Relaxed structures from a DFT study of Hf(HN(CH3)2)(N(CH3)2)2(NH) adsorbed on Hf/N-terminated HfN(100)

They can include metastable forms and reference structures, such as a clean host or a free molecule. Learned potentials proposed many of the starting structures, and made any amorphous part.

A slab (C6H20Hf61N64), relaxed in rev-vdW-DF2 with the first 60 atoms held:
151
Lattice="13.205 0 0 -6.2141 11.6514 0 0 0 27.5" pbc="T T F"
N 0.01 0 6
Hf 8.166 0.388 6
N 3.117 0.777 6
Hf 11.273 1.165 6
N 6.224 1.554 6
Hf 1.175 1.942 6
N 9.331 2.33 6
Hf 4.282 2.719 6
N -0.767 3.107 6
Hf 7.389 3.495 6
N 2.34 3.884 6
Hf 10.496 4.272 6
N 5.447 4.661 6
Hf 0.398 5.049 6
N 8.554 5.437 6
Hf 3.505 5.826 6
N -1.544 6.214 6
Hf 6.613 6.603 6
N 1.563 6.991 6
Hf -3.485 7.379 6
N 4.671 7.768 6
Hf -0.378 8.156 6
N 7.778 8.544 6
Hf 2.729 8.933 6
N -2.32 9.321 6
Hf 5.836 9.71 6
N 0.787 10.098 6
Hf -4.262 10.486 6
N 3.894 10.875 6
Hf -1.155 11.263 6
Hf 0.01 0 8.265
N 8.166 0.388 8.265
Hf 3.117 0.777 8.265
N 11.273 1.165 8.265
Hf 6.224 1.554 8.265
N 1.175 1.942 8.265
Hf 9.331 2.33 8.265
N 4.282 2.719 8.265
Hf -0.767 3.107 8.265
N 7.389 3.495 8.265
Hf 2.34 3.884 8.265
N 10.496 4.272 8.265
Hf 5.447 4.661 8.265
N 0.398 5.049 8.265
Hf 8.554 5.437 8.265
N 3.505 5.826 8.265
Hf -1.544 6.214 8.265
N 6.613 6.603 8.265
Hf 1.563 6.991 8.265
N -3.485 7.379 8.265
Hf 4.671 7.768 8.265
N -0.378 8.156 8.265
Hf 7.778 8.544 8.265
N 2.729 8.933 8.265
Hf -2.32 9.321 8.265
N 5.836 9.71 8.265
Hf 0.787 10.098 8.265
N -4.262 10.486 8.265
Hf 3.894 10.875 8.265
N -1.155 11.263 8.265
Hf 11.245 1.158 10.521
Hf 1.173 1.944 10.527
Hf 4.297 2.705 10.537
Hf 7.396 3.467 10.52
Hf 10.484 4.252 10.529
Hf 0.398 5.05 10.521
Hf 3.499 5.823 10.527
Hf 6.615 6.602 10.527
Hf -3.485 7.38 10.521
Hf -0.372 8.167 10.529
Hf 2.727 8.953 10.527
Hf 5.817 9.716 10.536
Hf -4.262 10.48 10.527
Hf -1.137 11.27 10.527
N 0.001 0.001 10.571
N 3.118 0.772 10.561
N 6.224 1.554 10.562
N 9.333 2.334 10.574
N -0.774 3.1 10.569
N 2.345 3.879 10.567
N 5.453 4.653 10.57
N 8.552 5.428 10.569
N -1.547 6.209 10.572
N 1.565 6.998 10.569
N 4.666 7.767 10.56
N 7.771 8.546 10.567
N -2.315 9.326 10.568
N 0.795 10.113 10.602
N 3.894 10.875 10.564
Hf 8.171 0.398 10.667
Hf 3.104 0.771 12.708
Hf -0.748 3.112 12.711
Hf 2.337 3.881 12.718
Hf 5.439 4.67 12.708
Hf 8.55 5.457 12.71
Hf -1.54 6.22 12.717
Hf 1.564 6.971 12.722
Hf 4.672 7.752 12.707
Hf 7.777 8.54 12.718
Hf -2.339 9.312 12.721
Hf -6.191 11.648 12.708
N 11.299 1.162 12.786
Hf 6.179 1.555 12.845
N 4.262 2.726 12.842
N 7.374 3.517 12.781
N 10.508 4.292 12.822
N 2.734 8.9 12.8
N 5.851 9.696 12.844
Hf 0.748 10.036 12.811
N -1.187 11.251 12.802
N 8.174 0.405 12.908
N 1.17 1.94 12.861
Hf 9.355 2.369 12.936
N 0.395 5.046 12.855
N 3.502 5.82 12.862
N 6.613 6.597 12.862
N -3.487 7.375 12.855
N -0.388 8.14 12.857
N -4.266 10.481 12.863
Hf 3.917 10.838 12.851
N 9.203 2.124 15.026
Hf 8.161 0.419 15.073
N 6.171 1.518 15.223
N 3.868 10.806 15.202
H 11.369 0.82 15.423
H 4.044 1.302 15.378
H 7.022 3.447 15.405
H 4.693 8.842 15.427
H 2.895 8.928 15.36
H -1.23 11.421 15.407
H 5.218 3.417 15.451
H 5.97 10.869 15.594
C 4.988 0.821 15.733
C 3.798 9.441 15.723
H 9.523 2.729 15.786
C 6.148 2.887 15.759
C 5.044 11.45 15.805
H 4.936 0.858 16.843
H 3.802 9.414 16.839
H 6.15 2.896 16.87
H 0.902 9.378 16.893
H 4.96 11.501 16.916
N 1.731 11.276 17.335
H 2.673 10.881 17.445
H -0.251 10.569 17.533
C 0.772 10.185 17.625
H 8.57 1.504 18.082
H 6.819 1.187 18.197
C 7.814 0.737 18.299
H 0.915 9.791 18.647
H 7.941 0.388 19.339

A slab (C6H20Hf61N64), relaxed in rev-vdW-DF2 with the first 60 atoms held:
151
Lattice="13.205 0 0 -6.2141 11.6514 0 0 0 27.5" pbc="T T F"
N 0.01 0 6
Hf 8.166 0.388 6
N 3.117 0.777 6
Hf 11.273 1.165 6
N 6.224 1.554 6
Hf 1.175 1.942 6
N 9.331 2.33 6
Hf 4.282 2.719 6
N -0.767 3.107 6
Hf 7.389 3.495 6
N 2.34 3.884 6
Hf 10.496 4.272 6
N 5.447 4.661 6
Hf 0.398 5.049 6
N 8.554 5.437 6
Hf 3.505 5.826 6
N -1.544 6.214 6
Hf 6.613 6.603 6
N 1.563 6.991 6
Hf -3.485 7.379 6
N 4.671 7.768 6
Hf -0.378 8.156 6
N 7.778 8.544 6
Hf 2.729 8.933 6
N -2.32 9.321 6
Hf 5.836 9.71 6
N 0.787 10.098 6
Hf -4.262 10.486 6
N 3.894 10.875 6
Hf -1.155 11.263 6
Hf 0.01 0 8.265
N 8.166 0.388 8.265
Hf 3.117 0.777 8.265
N 11.273 1.165 8.265
Hf 6.224 1.554 8.265
N 1.175 1.942 8.265
Hf 9.331 2.33 8.265
N 4.282 2.719 8.265
Hf -0.767 3.107 8.265
N 7.389 3.495 8.265
Hf 2.34 3.884 8.265
N 10.496 4.272 8.265
Hf 5.447 4.661 8.265
N 0.398 5.049 8.265
Hf 8.554 5.437 8.265
N 3.505 5.826 8.265
Hf -1.544 6.214 8.265
N 6.613 6.603 8.265
Hf 1.563 6.991 8.265
N -3.485 7.379 8.265
Hf 4.671 7.768 8.265
N -0.378 8.156 8.265
Hf 7.778 8.544 8.265
N 2.729 8.933 8.265
Hf -2.32 9.321 8.265
N 5.836 9.71 8.265
Hf 0.787 10.098 8.265
N -4.262 10.486 8.265
Hf 3.894 10.875 8.265
N -1.155 11.263 8.265
Hf 8.186 0.393 10.527
Hf 1.146 1.932 10.521
Hf 4.282 2.721 10.528
Hf 7.396 3.491 10.53
Hf 10.501 4.253 10.527
Hf 0.383 5.031 10.536
Hf 3.506 5.825 10.526
Hf 6.61 6.601 10.528
Hf -3.484 7.38 10.526
Hf -0.38 8.157 10.523
Hf 2.737 8.954 10.534
Hf 5.83 9.739 10.522
Hf -4.28 10.497 10.526
Hf -1.155 11.262 10.526
N 3.109 0.78 10.573
N 6.229 1.551 10.572
N 9.342 2.323 10.602
N -0.768 3.104 10.561
N 2.33 3.876 10.569
N 5.447 4.661 10.559
N 8.559 5.435 10.571
N -1.546 6.209 10.56
N 1.564 6.99 10.573
N 4.672 7.78 10.57
N 7.771 8.55 10.573
N -2.327 9.325 10.569
N 0.791 10.102 10.56
N 3.895 10.877 10.562
N -6.197 11.647 10.574
Hf 11.282 1.16 10.672
Hf 3.136 0.781 12.712
Hf 6.207 1.555 12.723
Hf 2.353 3.892 12.71
Hf 5.449 4.659 12.716
Hf 8.545 5.452 12.722
Hf -1.552 6.227 12.71
Hf 1.559 6.993 12.714
Hf 4.67 7.751 12.71
Hf 7.782 8.526 12.712
Hf -2.317 9.319 12.716
Hf 0.771 10.099 12.708
N 8.134 0.383 12.8
N 1.196 1.957 12.78
Hf 9.268 2.369 12.812
Hf -0.768 3.147 12.847
N 10.485 4.304 12.802
N 0.405 5.068 12.838
N 2.715 8.918 12.84
N 5.832 9.684 12.784
N -4.241 10.473 12.826
N 11.288 1.158 12.909
N 4.275 2.722 12.864
N 7.372 3.506 12.861
N 3.5 5.829 12.855
N 6.606 6.606 12.863
N -3.487 7.382 12.862
N -0.379 8.156 12.852
Hf 3.859 10.855 12.852
N -1.159 11.263 12.862
Hf -6.165 11.627 12.939
N 13.007 0.128 15.027
Hf 11.302 1.169 15.073
N -0.799 3.158 15.223
N 3.825 10.895 15.202
H 8.165 0.223 15.365
H 1.129 2.304 15.406
H 1.103 4.109 15.447
H 10.658 4.345 15.41
H -1.014 5.286 15.376
H 5.491 9.61 15.423
H 1.857 10.076 15.417
H 3.889 8.791 15.58
C -1.495 4.342 15.733
C 2.46 10.965 15.721
C 0.571 3.18 15.758
C 4.467 9.717 15.801
H -5.805 11.461 15.786
H -1.455 4.395 16.843
H 2.431 10.952 16.837
H 8.61 2.235 16.894
H 0.58 3.181 16.869
H 4.511 9.793 16.912
N 10.5 1.387 17.332
H 10.097 0.448 17.438
H 9.811 3.373 17.542
C 9.418 2.354 17.628
H 12.375 0.742 18.074
H -1.131 2.494 18.197
C 11.614 1.503 18.296
H 9.022 2.207 18.649
H 11.266 1.376 19.335

A slab (C6H20Hf61N64), relaxed in rev-vdW-DF2 with the first 60 atoms held:
151
Lattice="13.205 0 0 -6.2141 11.6514 0 0 0 27.5" pbc="T T F"
N 0.01 0 6
Hf 8.166 0.388 6
N 3.117 0.777 6
Hf 11.273 1.165 6
N 6.224 1.554 6
Hf 1.175 1.942 6
N 9.331 2.33 6
Hf 4.282 2.719 6
N -0.767 3.107 6
Hf 7.389 3.495 6
N 2.34 3.884 6
Hf 10.496 4.272 6
N 5.447 4.661 6
Hf 0.398 5.049 6
N 8.554 5.437 6
Hf 3.505 5.826 6
N -1.544 6.214 6
Hf 6.613 6.603 6
N 1.563 6.991 6
Hf -3.485 7.379 6
N 4.671 7.768 6
Hf -0.378 8.156 6
N 7.778 8.544 6
Hf 2.729 8.933 6
N -2.32 9.321 6
Hf 5.836 9.71 6
N 0.787 10.098 6
Hf -4.262 10.486 6
N 3.894 10.875 6
Hf -1.155 11.263 6
Hf 0.01 0 8.265
N 8.166 0.388 8.265
Hf 3.117 0.777 8.265
N 11.273 1.165 8.265
Hf 6.224 1.554 8.265
N 1.175 1.942 8.265
Hf 9.331 2.33 8.265
N 4.282 2.719 8.265
Hf -0.767 3.107 8.265
N 7.389 3.495 8.265
Hf 2.34 3.884 8.265
N 10.496 4.272 8.265
Hf 5.447 4.661 8.265
N 0.398 5.049 8.265
Hf 8.554 5.437 8.265
N 3.505 5.826 8.265
Hf -1.544 6.214 8.265
N 6.613 6.603 8.265
Hf 1.563 6.991 8.265
N -3.485 7.379 8.265
Hf 4.671 7.768 8.265
N -0.378 8.156 8.265
Hf 7.778 8.544 8.265
N 2.729 8.933 8.265
Hf -2.32 9.321 8.265
N 5.836 9.71 8.265
Hf 0.787 10.098 8.265
N -4.262 10.486 8.265
Hf 3.894 10.875 8.265
N -1.155 11.263 8.265
Hf 8.16 0.386 10.527
Hf 11.276 1.165 10.527
Hf 1.176 1.943 10.521
Hf 4.289 2.73 10.529
Hf 7.387 3.516 10.527
Hf 10.478 4.279 10.536
Hf 0.399 5.042 10.527
Hf 3.524 5.833 10.527
Hf -3.513 7.372 10.521
Hf -0.38 8.158 10.527
Hf 2.744 8.919 10.537
Hf 5.843 9.681 10.52
Hf -4.274 10.466 10.529
Hf -1.155 11.264 10.521
N 3.114 0.771 10.572
N 6.226 1.561 10.569
N 9.326 2.329 10.56
N -0.773 3.109 10.567
N 2.346 3.888 10.568
N 5.456 4.675 10.602
N 8.555 5.438 10.564
N -1.552 6.215 10.571
N 1.565 6.986 10.561
N 4.671 7.768 10.562
N 7.78 8.548 10.574
N -2.327 9.315 10.569
N 0.791 10.093 10.567
N 3.899 10.867 10.57
N -6.207 11.642 10.569
Hf 6.618 6.612 10.667
Hf 0.005 0.019 12.71
Hf 3.121 0.783 12.717
Hf 6.224 1.533 12.722
Hf 9.333 2.315 12.707
Hf -0.768 3.103 12.718
Hf 2.322 3.875 12.721
Hf -1.53 6.211 12.708
Hf 1.55 6.985 12.708
Hf -2.301 9.326 12.71
Hf 0.784 10.095 12.718
Hf 3.885 10.884 12.708
N 7.395 3.463 12.8
N 10.511 4.259 12.844
Hf 5.409 4.599 12.811
N 3.474 5.814 12.803
N -3.459 7.376 12.786
Hf 4.627 7.769 12.846
N 2.709 8.94 12.842
N 5.821 9.731 12.781
N -4.25 10.506 12.821
N 8.163 0.382 12.862
N 11.274 1.159 12.862
N 1.174 1.937 12.855
N 4.272 2.703 12.857
N 0.395 5.043 12.863
Hf 8.578 5.4 12.851
N 6.621 6.619 12.909
N -0.383 8.154 12.861
Hf 7.802 8.583 12.936
N -1.159 11.26 12.855
N 7.651 8.338 15.026
Hf 6.61 6.634 15.074
N 8.53 5.367 15.202
N 4.62 7.733 15.223
H 9.351 3.401 15.426
H 7.553 3.491 15.36
H 3.434 5.984 15.41
H -3.387 7.031 15.423
H 2.493 7.517 15.38
H 5.47 9.663 15.404
H 3.666 9.632 15.452
H -2.574 5.427 15.592
C 8.457 4.002 15.722
C 3.437 7.035 15.734
C 9.706 6.009 15.805
H 7.974 8.944 15.784
C 4.596 9.102 15.759
H 8.462 3.975 16.839
H 3.386 7.073 16.844
H 5.566 3.949 16.898
H 9.623 6.06 16.916
H 4.6 9.111 16.87
N 6.4 5.846 17.338
H 7.343 5.45 17.446
H 4.419 5.142 17.547
C 5.442 4.756 17.633
H 7.027 7.726 18.083
H 5.277 7.41 18.201
C 6.272 6.959 18.302
H 5.59 4.36 18.653
H 6.4 6.611 19.342
